Relaxed surfaces of SrBaNbGaO6 (F-43m)

Miller indices refer to the conventional cell with roughly a = 8.0 Å. A slab's termination, or an adsorbate's site, needn't be the most stable one. Unless it was free, the lattice is the bulk crystal's, which may come from another functional.

A (110) slab (8 Ba, 8 Ga, 8 Nb, 48 O and 8 Sr atoms), relaxed in r2SCAN:
80
Lattice="9.7756 0 0 3.2585 9.2165 0 0 0 27.0807" pbc="T T F"
O 8.928 1.163 7.96
O 7.274 3.361 7.966
O 5.65 5.765 8
O 3.898 7.897 7.975
Nb 6.609 4.642 9.031
Nb 12.828 9.082 9.023
O 1.849 1.228 9.091
Ba 9.766 3.307 9.084
O 8.321 5.81 9.07
Ba 6.355 8.04 9.096
O 4.702 3.427 9.215
O 11.051 8.121 9.174
Sr 6.692 1.386 9.337
Sr 3.552 5.793 9.364
Ga 3.312 2.246 9.573
Ga 9.766 6.838 9.625
O 10.866 5.593 10.402
O 4.336 0.961 10.453
O 8.995 1.184 10.715
O 7.323 3.489 10.697
O 4.013 8.074 10.669
O 2.43 3.299 10.822
O 5.771 5.817 10.75
O 8.884 7.826 10.884
Sr 1.461 1.071 12.017
O 6.521 1.118 12.097
Ga 8.141 2.334 12.057
Ba 4.942 3.515 12.077
O 9.737 3.551 12.088
Nb 1.623 4.585 12.117
O 3.266 5.733 12.108
Sr 7.993 5.699 12.138
Ga 4.87 6.955 12.056
Ba 11.419 8.117 12.104
O 6.436 8.198 12.12
Nb 8.128 9.213 12.139
O 4.07 1.233 13.431
O 10.57 5.831 13.393
O 2.4 3.503 13.532
O 7.288 3.503 13.499
O 4.007 8.111 13.473
O 8.958 1.233 13.6
O 5.682 5.831 13.637
O 8.895 8.111 13.558
O 1.633 1.118 14.934
O 4.849 3.551 14.943
Nb 6.511 4.585 14.913
Sr 3.105 5.699 14.893
O 8.154 5.733 14.923
Ba 6.531 8.117 14.926
O 11.324 8.198 14.91
Nb 13.016 9.213 14.891
Sr 6.349 1.071 15.014
Ga 3.253 2.334 14.974
Ba 9.83 3.515 14.953
Ga 9.758 6.955 14.974
O 3.996 7.826 16.147
O 7.318 3.299 16.208
O 4.107 1.184 16.316
O 2.436 3.489 16.334
O 10.658 5.817 16.281
O 8.901 8.074 16.362
O 9.224 0.961 16.578
O 5.978 5.593 16.628
Ga 4.878 6.838 17.406
Ga 8.199 2.246 17.458
Sr 1.805 1.386 17.694
Sr 8.44 5.793 17.666
O 9.59 3.427 17.816
O 6.737 1.228 17.94
Ba 4.878 3.307 17.947
Ba 11.243 8.04 17.934
O 6.163 8.121 17.857
Nb 1.721 4.642 18
O 3.433 5.81 17.961
Nb 7.94 9.082 18.007
O 10.538 5.765 19.031
O 4.04 1.163 19.071
O 2.386 3.361 19.065
O 8.786 7.897 19.056

A (110) slab (4 Ba, 4 Ga, 4 Nb, 24 O and 4 Sr atoms), relaxed in r2SCAN with the first 20 atoms held:
40
Lattice="5.6439 0 0 0 7.9817 0 0 0 25.6805" pbc="T T F"
O 1.407 0 10.729
O 4.237 0 10.729
O 1.415 3.991 10.722
O 4.229 3.991 10.722
Nb 0 0 12.137
O 0 1.99 12.137
Ba 2.822 1.995 12.137
Ga 0 3.991 12.137
O 0 5.991 12.137
Sr 2.822 5.986 12.137
O 1.407 0 13.544
O 4.237 0 13.544
O 1.415 3.991 13.551
O 4.229 3.991 13.551
Ga 2.822 0 14.959
Sr 0 1.995 14.959
O 2.822 2 14.959
Nb 2.822 3.991 14.959
Ba 0 5.986 14.959
O 2.822 5.981 14.959
O 1.479 0.238 8.01
O 4.165 0.238 8.01
O 1.389 3.994 7.96
O 4.255 3.994 7.96
Ba 0 6.169 8.487
Sr 0 2.11 8.836
Nb 2.822 4.098 9.1
Ga 2.822 0.031 9.31
O 2.822 6.024 9.416
O 2.822 2.071 9.458
O 1.463 4.033 16.523
O 4.181 4.033 16.523
O 1.598 7.934 16.585
O 4.046 7.934 16.585
Sr 2.822 5.884 17.573
Nb 0 7.968 17.56
O 0 1.856 17.744
Ba 2.822 2.161 17.839
O 0 6.135 18.008
Ga 0 4.033 18.08

A (110) slab (4 Ba, 4 Ga, 4 Nb, 24 O and 4 Sr atoms), relaxed in r2SCAN with the first 20 atoms held:
40
Lattice="5.6439 0 0 0 7.9817 0 0 0 25.6805" pbc="T T F"
O 1.407 0 10.729
O 4.237 0 10.729
O 1.415 3.991 10.722
O 4.229 3.991 10.722
Nb 0 0 12.137
O 0 1.99 12.137
Ba 2.822 1.995 12.137
Ga 0 3.991 12.137
O 0 5.991 12.137
Sr 2.822 5.986 12.137
O 1.407 0 13.544
O 4.237 0 13.544
O 1.415 3.991 13.551
O 4.229 3.991 13.551
Ga 2.822 0 14.959
Sr 0 1.995 14.959
O 2.822 2 14.959
Nb 2.822 3.991 14.959
Ba 0 5.986 14.959
O 2.822 5.981 14.959
O 1.476 0.248 8.014
O 4.168 0.248 8.014
O 1.391 3.99 7.961
O 4.253 3.99 7.961
Ba 0 6.144 8.602
Sr 0 2.113 8.823
Nb 2.822 4.087 9.098
Ga 2.822 0.034 9.311
O 2.822 6.023 9.429
O 2.822 2.067 9.47
O 1.465 4.031 16.515
O 4.179 4.031 16.515
O 1.599 7.935 16.586
O 4.045 7.935 16.586
Sr 2.822 5.884 17.571
Nb 0 7.97 17.561
O 0 1.863 17.708
Ba 2.822 2.162 17.841
O 0 6.119 17.948
Ga 0 4.036 18.07

A (100) slab (3 Ba, 3 Ga, 3 Nb, 18 O and 3 Sr atoms), relaxed in r2SCAN with the first 10 atoms held:
30
Lattice="5.6439 0 0 0 5.6439 0 0 0 25.7822" pbc="T T F"
O 0 0 11.901
Ba 2.822 0 11.896
Sr 0 2.822 11.896
O 2.822 2.822 11.891
Nb 0 0 13.891
O 1.407 1.407 13.891
O 4.237 1.407 13.891
Ga 2.822 2.822 13.891
O 1.407 4.237 13.891
O 4.237 4.237 13.891
O 0 0 7.877
Ba 0 2.822 7.89
O 2.822 2.822 7.911
Sr 2.822 0 8.174
Ga 0 0 9.809
O 1.416 1.419 9.885
O 4.228 1.419 9.885
Nb 2.822 2.822 9.883
O 1.416 4.225 9.885
O 4.228 4.225 9.885
O 0 0 15.883
O 2.822 2.822 15.921
Ba 0 2.822 15.952
Sr 2.822 0 16.05
Ga 0 0 17.796
Nb 2.822 2.822 17.806
O 1.436 1.41 17.897
O 4.208 1.41 17.897
O 1.436 4.234 17.897
O 4.208 4.234 17.897

A (211) slab (7 Ba, 7 Ga, 7 Nb, 42 O and 7 Sr atoms), relaxed in r2SCAN with the first 26 atoms held:
70
Lattice="5.6439 0 0 0 13.8248 0 0 0 27.209" pbc="T T F"
Ga 2.822 2.304 11.975
O 0 5.757 11.979
Ba 2.822 5.76 11.975
Nb 2.822 9.217 11.975
O 0 12.676 11.971
Sr 2.822 12.673 11.975
O 1.407 3.459 12.792
O 4.237 3.459 12.792
O 1.415 10.366 12.788
O 4.229 10.366 12.788
O 2.822 1.149 13.609
Ba 0 1.152 13.604
Nb 0 4.608 13.604
Sr 0 8.064 13.604
O 2.822 8.067 13.6
Ga 0 11.521 13.604
O 1.407 5.757 14.417
O 4.237 5.757 14.417
O 1.415 12.676 14.421
O 4.229 12.676 14.421
Nb 2.822 0 15.234
O 0 3.459 15.23
Sr 2.822 3.456 15.234
Ga 2.822 6.912 15.234
O 0 10.366 15.238
Ba 2.822 10.369 15.234
O 2.898 3.7 7.416
O 2.772 10.525 7.587
Ba 2.812 1.224 8.504
Sr 2.92 8.41 8.531
O 5.399 8.235 8.796
O 0.021 1.387 8.907
Nb 2.952 4.732 8.874
Ga 2.822 11.648 8.903
O 1.654 6.006 9.255
O 4.581 5.462 9.411
O 1.436 12.775 9.473
O 4.198 12.788 9.468
O 2.715 3.433 10.234
Ga 0.017 7.059 10.167
Ba 0.011 10.356 10.211
Nb 0.005 0.071 10.267
O 2.842 10.427 10.388
Sr 0.024 3.346 10.539
O 4.218 1.216 11.15
O 1.432 1.169 11.178
O 4.16 8.009 11.195
O 1.388 8.088 11.173
O 1.444 1.173 16.024
O 4.189 1.189 16.022
O 1.434 8.006 16.071
O 4.216 7.988 16.095
Ba 5.641 5.746 16.82
Sr 0.004 12.687 16.817
O 2.816 5.658 16.867
O 2.839 12.654 16.879
Nb 5.638 9.16 16.983
Ga 5.643 2.051 17.061
O 1.418 10.296 17.738
O 4.184 10.237 17.761
O 1.351 3.416 17.903
O 4.296 3.427 17.909
Nb 2.819 4.467 18.33
Ga 2.819 11.384 18.338
O 5.635 0.757 18.357
O 0.067 7.905 18.366
Sr 2.778 7.984 18.426
Ba 2.837 0.78 18.917
O 2.817 5.701 19.642
O 2.827 12.373 19.756

A (111) slab (6 Ba, 6 Ga, 6 Nb, 36 O and 6 Sr atoms), relaxed in r2SCAN with the first 22 atoms held:
60
Lattice="5.6439 0 0 0 9.7756 0 0 0 29.6248" pbc="T T F"
Ga 0 0 12.508
Ga 2.822 4.888 12.508
O 1.415 0.817 13.663
O 4.229 0.817 13.663
Ba 0 3.259 13.66
O 2.822 3.254 13.663
O 1.407 5.704 13.663
O 4.237 5.704 13.663
O 0 8.142 13.663
Ba 2.822 8.146 13.66
Nb 2.822 1.629 14.812
Nb 0 6.517 14.812
Sr 0 0 15.964
O 2.822 0.004 15.962
O 1.415 2.442 15.962
O 4.229 2.442 15.962
O 0 4.892 15.962
Sr 2.822 4.888 15.964
O 1.407 7.33 15.962
O 4.237 7.33 15.962
Ga 0 3.259 17.117
Ga 2.822 8.146 17.117
Ga 5.502 6.628 8.567
O 3.904 7.319 8.61
Ba 5.607 0.251 8.86
O 1.255 7.609 8.915
O 0.027 4.935 8.978
Ba 2.774 4.722 9.056
O 2.912 0.045 9.227
O 1.336 2.478 9.173
O 4.217 2.564 9.159
Nb 5.609 3.198 10.203
Nb 2.807 8.265 10.178
Sr 2.784 1.708 11.232
O 2.748 6.497 11.252
O 4.365 8.758 11.263
O 5.56 1.586 11.36
O 1.409 4.098 11.388
O 4.251 4.183 11.385
O 1.465 8.99 11.376
Sr 0.045 6.434 11.602
Ba 5.638 6.561 18.125
O 5.582 1.653 18.247
O 1.414 8.963 18.209
Ba 2.837 1.622 18.318
O 1.425 4.031 18.334
O 4.248 4.217 18.305
O 2.739 6.53 18.337
O 4.252 8.884 18.256
Nb 0.023 0.054 19.465
Nb 2.779 4.834 19.497
O 1.366 0.882 20.437
Sr 2.804 8.451 20.369
O 4.276 0.646 20.524
Sr 5.611 2.979 20.53
O 3.178 3.434 20.582
O 1.049 5.233 20.747
O 0.304 8.101 20.672
O 3.773 6.151 20.849
Ga 5.49 6.457 21.129
